Relaxed structures: Y3InN4

In Y3InN4, a fraction x of the N atoms was replaced by P. Every composition used one cell of 8 atoms with 4 of these sites, and the atoms and the lattice relaxed.

Y3InPN3 (P4/mmm), unstable to distortion according to a learned potential, relaxed in PBEsol (GPAW):
{"group": "P4/mmm", "cell": {"a": 5.131, "c": 4.887}, "sites": [["In", "1d", 0.5, 0.5, 0.5], ["N", "1a", 0, 0, 0], ["N", "2e", 0, 0.5, 0.5], ["P", "1c", 0.5, 0.5, 0], ["Y", "1b", 0, 0, 0.5], ["Y", "2f", 0, 0.5, 0]]}

Y3InP2N2 (P4/mmm), unstable to distortion according to a learned potential, relaxed in PBEsol (GPAW):
{"group": "P4/mmm", "cell": {"a": 5.2, "c": 5.376}, "sites": [["In", "1d", 0.5, 0.5, 0.5], ["N", "1a", 0, 0, 0], ["N", "1c", 0.5, 0.5, 0], ["P", "2e", 0, 0.5, 0.5], ["Y", "1b", 0, 0, 0.5], ["Y", "2f", 0, 0.5, 0]]}

Y3InP3N (P4/mmm), unstable to distortion according to a learned potential, relaxed in PBEsol (GPAW):
{"group": "P4/mmm", "cell": {"a": 5.4, "c": 5.517}, "sites": [["In", "1d", 0.5, 0.5, 0.5], ["N", "1c", 0.5, 0.5, 0], ["P", "1a", 0, 0, 0], ["P", "2e", 0, 0.5, 0.5], ["Y", "1b", 0, 0, 0.5], ["Y", "2f", 0, 0.5, 0]]}

Y3InP4 (Pm-3m), relaxed in PBEsol (GPAW):
{"group": "Pm-3m", "cell": {"a": 5.596}, "sites": [["In", "1b", 0.5, 0.5, 0.5], ["P", "1a", 0, 0, 0], ["P", "3c", 0, 0.5, 0.5], ["Y", "3d", 0, 0, 0.5]]}
